Relaxed surfaces of Ag2CuPTe4 (I-4)

Miller indices refer to the conventional cell with roughly a = 6.3 Å, c = 11.7 Å. A slab's termination, or an adsorbate's site, needn't be the most stable one. Unless it was free, the lattice is the bulk crystal's, which may come from another functional.

A (110) slab (4 Ag, 2 Cu, 2 P and 8 Te atoms), relaxed in RPBE with the first 8 atoms held:
16
Lattice="7.4896 0 0 -1.9646 7.2273 0 0 0 21.5388" pbc="T T F"
Te 3.058 6.408 9.409
Cu 0 0 9.6
Ag 2.762 3.614 9.6
Te 0.144 2.595 9.79
Te -0.919 6.188 11.749
Ag 3.745 0 11.874
P -0.982 3.614 11.874
Te 4.04 2.877 11.999
Te 3.687 2.527 7.169
P 3.745 0.013 7.346
Te -0.706 6.67 7.378
Ag 6.044 3.955 7.865
Cu 2.445 4.195 13.498
Ag 6.965 0.25 13.666
Te 0.245 2.926 13.952
Te 2.608 6.492 14.472

A (110) slab (4 Ag, 2 Cu, 2 P and 8 Te atoms), relaxed in RPBE with the first 8 atoms held:
16
Lattice="7.4896 0 0 -1.9646 7.2273 0 0 0 21.5388" pbc="T T F"
Te 3.687 2.527 5.919
P 3.745 0.013 6.096
Te -0.706 6.67 6.128
Ag 6.044 3.955 6.615
Te 3.058 6.408 8.159
Cu 0 0 8.35
Ag 2.762 3.614 8.35
Te 0.144 2.595 8.54
Te -0.754 6.215 10.436
P -0.981 3.635 10.598
Te 4.077 2.706 10.699
Ag 2.094 6.928 10.919
Cu 2.522 4.064 12.176
Ag 7.11 0.25 12.331
Te 0.264 2.928 12.648
Te 3.057 6.157 13.413

A (110) slab with N added as an adsorbate (4 Ag, 2 Cu, 1 N, 2 P and 8 Te atoms), relaxed in RPBE with the first 8 atoms held:
17
Lattice="7.4896 0 0 -1.9646 7.2273 0 0 0 21.5388" pbc="T T F"
Te 2.608 6.492 5.817
Te 0.245 2.926 6.337
Ag 6.965 0.25 6.623
Cu 2.445 4.195 6.791
Te 4.04 2.877 8.289
Ag 3.745 0 8.415
P -0.982 3.614 8.415
Te -0.919 6.188 8.54
Te 0.097 2.66 10.574
Cu 7.456 0.044 10.659
Ag 2.817 3.556 10.745
Te 3.085 6.394 10.757
Ag 5.564 3.682 12.311
N 0.597 6.089 12.813
P 1.79 7.154 12.811
Te -1.399 6.343 13.048
Te 3.336 2.344 13.271

A (110) slab with N added as an adsorbate (4 Ag, 2 Cu, 1 N, 2 P and 8 Te atoms), relaxed in RPBE with the first 8 atoms held:
17
Lattice="7.4896 0 0 -1.9646 7.2273 0 0 0 21.5388" pbc="T T F"
Te 3.687 2.527 5.919
P 3.745 0.013 6.096
Te -0.706 6.67 6.128
Ag 6.044 3.955 6.615
Te 3.058 6.408 8.159
Cu 0 0 8.35
Ag 2.762 3.614 8.35
Te 0.144 2.595 8.54
N 4.944 3.592 10.354
Te -0.525 6.298 10.398
P -0.978 3.732 10.597
Te 3.348 2.642 11.112
Ag 1.777 7.09 11.892
Ag 7.189 0.091 12.286
Cu 2.115 4.206 12.718
Te -0.044 2.874 12.813
Te 3.39 6.002 13.818

A (110) slab (4 Ag, 2 Cu, 2 P and 8 Te atoms), relaxed in RPBE with the first 8 atoms held:
16
Lattice="7.4896 0 0 -1.9646 7.2273 0 0 0 21.5388" pbc="T T F"
Te 2.608 6.492 5.817
Te 0.245 2.926 6.337
Ag 6.965 0.25 6.623
Cu 2.445 4.195 6.791
Te 4.04 2.877 8.289
Ag 3.745 0 8.415
P -0.982 3.614 8.415
Te -0.919 6.188 8.54
Te 0.155 2.574 10.503
Cu 5.454 7.179 10.707
Ag 2.809 3.643 10.754
Te 2.904 6.483 10.879
Ag 5.992 3.922 12.389
Te -0.803 6.66 12.94
P 3.65 0.021 12.981
Te 3.631 2.538 13.189

A (323) slab (14 Ag, 7 Cu, 7 P and 28 Te atoms), relaxed in r2SCAN+rVV10 with the first 20 atoms held:
56
Lattice="11.4561 0 0 -4.0204 12.436 0 0 0 25.1609" pbc="T T F"
Te 2.894 6.164 10.518
Ag 1.717 3.719 10.835
Te -1.396 7.393 10.881
P 9.163 5.066 11.231
Cu 5.152 6.412 11.627
Te 6.008 8.79 11.575
Ag 1.142 7.758 12.023
Te 2.213 10.351 11.95
Te -1.692 11.55 12.102
Ag -2.869 9.105 12.419
Te 9.494 0.342 12.465
P 4.577 10.451 12.815
Te 5.442 1.739 13.158
Cu 0.566 11.797 13.211
Te 1.647 3.3 13.534
Ag 0.576 0.708 13.606
Te 9.198 4.499 13.685
Ag 8.021 2.054 14.002
Te 4.908 5.728 14.048
P 4.011 3.4 14.398
Te 8.259 8.721 6.937
Te 0.815 7.326 7.03
Te 3.843 9.473 7.975
P 3.014 7.179 8.19
Te 7.553 1.036 8.435
Ag -0.466 5.429 8.373
Te -0.279 10.529 8.441
Cu -1.249 8.149 8.451
Ag 7.561 6.84 8.646
Te 7.377 12.21 8.643
Ag 6.488 9.554 8.892
Te 3.153 1.987 9.222
Ag 2.283 11.3 9.379
P -1.779 12.176 9.669
Cu 9.529 0.905 9.967
Te -0.916 3.34 9.995
Ag 5.761 1.898 10.307
Te 6.79 4.913 10.33
Te 0.634 7.111 14.758
Cu -0.029 4.616 14.909
Ag 3.216 7.607 14.995
Te 8.457 8.491 15.097
Te 4.702 9.852 15.266
Ag 7.325 5.839 15.383
Te -0.025 11.029 15.598
Cu 7.096 10.447 15.724
Ag 2.592 11.402 15.947
P -0.735 8.659 16.21
Te 0.342 0.271 16.403
Te 7.802 1.343 16.667
Ag 2.983 0.868 16.767
Te 4.182 3.265 16.875
Cu 6.696 3.579 16.956
Te -0.694 3.96 17.276
P 10.059 1.536 17.734
Te 8.332 5.204 17.876

A (231) slab (12 Ag, 6 Cu, 6 P and 24 Te atoms), relaxed in r2SCAN+rVV10 with the first 18 atoms held:
48
Lattice="7.2486 0 0 -0.9254 18.0932 0 0 0 24.5943" pbc="T T F"
Te 1.712 6.026 10.514
Ag 6.339 5.032 10.64
Te 3.286 13.197 11.041
Cu 0.895 12.378 11.07
Te 6.035 2.3 11.206
P 3.624 1.631 11.5
Te 0.72 9.897 11.52
Ag 5.429 8.977 11.93
Te 2.606 17.317 12.234
Ag -0.015 16.323 12.36
Cu 2.714 5.576 12.79
Te 5.106 6.395 12.761
Te -0.319 13.591 12.927
Te 2.539 3.095 13.24
P 4.519 12.922 13.22
Ag 0 2.175 13.65
Te 4.426 10.514 13.954
Ag 1.804 9.521 14.081
Te 2.138 15.481 7.539
Te 6.069 4.669 7.834
Te 0.308 8.586 7.859
P -0.248 14.923 7.986
Ag 1.694 17.872 8.537
Cu 5.714 6.98 8.626
Te 0.033 12.55 8.678
Ag 3.794 5.104 9.114
Te 4.256 8.94 9.251
Te 2.336 2.248 9.427
Ag 4.965 11.559 9.675
P 1.774 8.428 9.81
Te 6.044 16.408 9.847
Cu 0.344 0.723 9.932
Ag 3.297 15.828 10.009
Te 6.032 17.643 14.446
Cu 3.673 16.651 14.502
Te 1.591 6.581 14.81
P 6.366 6.07 14.909
Ag 0.908 12.468 15.05
Te 3.352 14.17 14.995
Ag 4.127 2.248 15.284
Cu 6.484 10.001 15.36
Te 6.342 3.752 15.832
Ag 3.019 8.504 16.346
P 0.274 16.943 16.316
Te 2.547 17.91 16.423
Te 5.625 7.823 16.555
Te 1.156 10.518 16.86
Te 0.157 14.673 16.921

A (103) slab (8 Ag, 4 Cu, 4 P and 16 Te atoms), relaxed in r2SCAN+rVV10 with the first 12 atoms held:
32
Lattice="6.273 0 0 -3.1365 11.0184 0 0 0 27.0012" pbc="T T F"
Te 4.668 4.874 11.314
Ag 0 7.153 11.641
Te -1.776 9.286 12.058
Ag 3.137 0.304 12.457
Te 1.605 2.55 12.73
P 3.137 4.474 13.273
Te 1.776 6.545 13.728
Cu 3.137 8.644 14.089
Te 1.532 10.535 14.578
Ag 0 1.796 14.905
Te 4.497 3.929 15.322
Ag 0 5.966 15.721
Te -0.747 5.588 7.276
Te -1.901 9.999 8.065
Cu -0.729 7.789 8.419
Te 1.233 3.988 8.504
Ag 3.387 5.733 8.952
Ag 2.807 0.592 9.478
Te 1.587 7.751 9.464
P 2.981 9.763 10.093
Te 5.159 1.049 10.62
Cu 0.311 3.31 10.707
Te -1.541 8.201 16.024
P -0.095 10.197 16.535
Te 1.709 1.265 17.045
Cu 3.313 3.167 17.412
Ag 2.544 7.733 17.622
Te 1.643 5.146 17.806
Ag 5.424 1.241 18.061
Te 1.101 9.814 18.632
Te 4.729 3.445 19.527
P -0.087 5.371 19.494

A (103) slab (12 Ag, 6 Cu, 6 P and 24 Te atoms), relaxed in r2SCAN+rVV10 with the first 12 atoms held:
48
Lattice="6.273 0 0 -3.1365 11.0184 0 0 0 33.5289" pbc="T T F"
Te 1.532 10.535 14.578
Ag 0 1.796 14.905
Te 4.497 3.929 15.322
Ag 0 5.966 15.721
Te -1.532 8.211 15.994
P 0 10.136 16.537
Te 1.776 1.188 16.992
Cu 3.137 3.287 17.353
Te 1.532 5.178 17.842
Ag 3.137 7.457 18.169
Te 1.361 9.59 18.586
Ag 0 0.609 18.985
Te -0.693 5.549 7.236
Te -1.877 9.931 8.071
Cu -0.697 7.728 8.416
Te 1.244 3.932 8.498
Ag 3.393 5.72 8.821
Ag 2.962 0.433 9.413
Te 1.613 7.701 9.478
P 3.049 9.687 10.134
Te 5.262 1.001 10.612
Cu 0.358 3.379 10.747
Te 4.57 4.766 11.226
Ag -0.049 6.984 11.594
Te -1.684 9.223 12.093
Ag 3.191 0.336 12.354
Te 1.615 2.568 12.768
P 3.159 4.467 13.276
Te 1.777 6.538 13.716
Cu 3.145 8.647 14.077
Te 4.729 2.843 19.29
P 0.021 4.758 19.805
Te -1.292 6.863 20.178
Cu 0.06 8.951 20.679
Te -1.626 10.804 21.101
Ag 3.144 2.022 21.534
Te 1.503 4.284 21.817
Ag 3.33 6.299 22.247
Te 1.666 8.467 22.565
P 3.087 10.478 23.091
Te 4.946 1.573 23.6
Cu 0.334 3.453 23.877
Ag -0.559 7.989 24.112
Te -1.399 5.386 24.336
Ag 2.368 1.507 24.561
Te -1.954 10.084 25.163
P 3.141 5.62 26.027
Te 1.673 3.708 26.051

A (215) slab (12 Ag, 6 Cu, 6 P and 24 Te atoms), relaxed in r2SCAN+rVV10 with the first 18 atoms held:
48
Lattice="11.4561 0 0 -2.8689 11.0911 0 0 0 25.1706" pbc="T T F"
Te 2.846 0.243 10.751
P 0.576 1.328 10.869
Te 2.392 8.064 11.173
Cu 0 8.87 11.313
Te 4.924 4.384 11.48
Te 7.032 0.606 11.846
Ag 2.293 5.32 11.756
Ag 4.586 1.771 12.2
Te 6.281 8.228 12.526
P 4.011 9.313 12.644
Te 8.696 4.957 12.948
Cu 6.304 5.763 13.088
Te -0.228 1.278 13.255
Ag 8.597 2.214 13.532
Te -0.989 8.59 13.622
Ag 8.021 9.755 13.976
Te 1.128 5.121 14.302
P -1.142 6.206 14.42
Te 1.356 6.542 7.715
Te 4.293 3.188 7.754
Te 4.157 10.333 7.76
Te 6.172 6.718 8.226
Cu 2.369 4.476 8.657
Ag 3.628 7.729 8.658
Ag 5.129 0.798 8.99
Te 8.089 3.318 9.051
P 5.881 4.453 9.149
Te 10.547 0.189 9.219
Te -0.789 7.5 9.274
Cu 8.045 0.787 9.5
Ag 5.905 9.111 9.81
Te 0.566 3.735 10.183
Ag 9.631 5.249 10.368
Te 3.495 2.015 14.695
Ag 0.641 10.419 14.835
Te 3.154 9.346 15.042
Cu 1.032 2.721 15.052
Ag 3.011 6.697 15.284
Te 5.318 5.362 15.443
Ag 9.86 3.519 15.74
Cu 4.877 10.887 15.92
Te 7.478 2.181 16.336
Ag 7.363 6.837 16.346
P -2.523 10.599 16.315
P 5.084 3.036 16.368
Te 6.78 9.473 16.685
Te -1.557 6.116 16.831
Te 0.005 1.761 17.169

A (233) slab (14 Ag, 7 Cu, 7 P and 28 Te atoms), relaxed in r2SCAN+rVV10 with the first 21 atoms held:
56
Lattice="11.4561 0 0 4.0204 12.436 0 0 0 25.2226" pbc="T T F"
Te 8.183 8.322 10.727
Ag 5.162 4.678 10.763
Te 3.997 7.215 11.051
Ag 1.151 3.331 11.159
Te 11.565 5.856 11.168
P 8.597 1.985 11.555
Te 7.793 4.368 11.689
Cu 4.586 0.639 11.95
Te 3.597 2.937 12.311
Ag 4.596 11.728 12.346
Te 10.867 1.829 12.635
Ag 12.042 10.382 12.742
Te 6.978 0.471 12.751
P 8.031 9.036 13.138
Te 7.227 11.419 13.272
Cu 4.02 7.69 13.534
Ag 11.466 6.343 13.93
Te 14.487 9.988 13.894
Te 10.301 8.88 14.218
Ag 7.455 4.997 14.326
Te 6.412 7.522 14.335
Te 2.139 6.413 7.73
Te 8.717 5.713 7.798
Te 5.879 5.354 7.853
P 2.359 0.39 8.212
Te 1.618 2.79 8.41
Cu 3.552 4.407 8.566
Ag 5.757 2.788 8.71
Ag 10.366 3.691 8.832
Te 8.581 1.49 9.113
Cu 13.815 11.756 9.324
Te 4.612 0.411 9.398
Te 4.8 11.423 9.561
P 13.215 7.34 9.934
Ag 5.697 8.953 9.928
Ag 9.734 10.401 9.904
Te 12.415 9.794 9.988
Cu 9.23 5.941 10.234
P 3.458 3.571 14.747
Te 2.785 6.02 14.962
Cu 10.868 2.356 15.168
Ag 6.749 0.784 15.559
Te 9.855 4.73 15.557
Te 5.677 3.42 15.843
Ag 6.769 11.966 15.946
Te 1.819 2.168 15.979
P 14.258 10.83 16.253
Te 9.42 0.737 16.514
Cu 10.201 9.97 16.484
Ag 6.753 9.052 16.591
Ag 12.326 6.847 16.674
Te 9.122 12.007 17.349
Te 12.555 9.466 17.465
Te 4.893 10.765 17.6
P 10.225 6.049 17.659
Te 9.011 8.141 17.962

A (134) slab (14 Ag, 7 Cu, 7 P and 28 Te atoms), relaxed in r2SCAN+rVV10 with the first 20 atoms held:
56
Lattice="7.2486 0 0 1.8199 19.0797 0 0 0 25.6287" pbc="T T F"
Te 2.143 1.424 11.271
Ag 5.444 8.768 11.278
Te 6.529 11.355 11.322
P 2.73 18.307 11.278
Te 7.568 18.685 11.904
Cu 1.82 6.705 12.094
Ag 6.354 16.245 12.094
Te 2.822 9.021 12.247
P 5.444 4.643 12.909
Te 6.677 6.839 12.902
Ag 2.73 14.183 12.909
Te 3.815 16.77 12.953
Te 3.034 5.02 13.535
Ag 1.82 2.58 13.725
Cu 6.354 12.12 13.725
Te 7.357 14.436 13.878
Ag 5.444 0.518 14.54
P 2.73 10.058 14.54
Te 3.963 12.254 14.533
Te 6.529 3.106 14.584
Te 5.502 11.974 7.441
Te 4.385 1.509 7.757
P 0.867 7.333 7.838
Te 1.933 9.592 7.806
Cu 4.412 9.807 8.003
Ag 8.226 19.024 8.309
Te 5.758 7.808 8.661
Ag 5.576 17.988 8.713
Te 2.858 17.283 8.974
Ag 4.507 5.534 9.177
Te 6.549 15.251 9.489
P 5.414 12.945 9.648
Cu 1.774 15.096 9.584
Te 1.873 5.911 9.679
Ag 0.728 3.474 10.143
Cu 4.488 0.989 10.24
Ag 1.732 10.635 10.297
Te 2.979 13.113 10.367
Te 5.296 3.4 10.578
Te 7.504 10.159 15.022
Te 2.869 0.754 15.355
Cu 3.449 17.613 15.353
Ag 6.057 7.648 15.469
Ag 2.655 6.035 16.096
P 7.189 15.788 16.07
Te 3.696 8.665 16.352
Ag 7.799 12.282 16.531
Ag 3.12 13.915 16.459
Te 8.442 18.039 16.466
Te 4.813 16.044 16.833
Cu 6.234 3.909 16.984
Te 7.413 6.073 17.197
P 2.664 1.807 17.611
Te 3.78 4.002 17.733
Te 0.221 1.874 17.961
Te 8.142 14.457 17.955
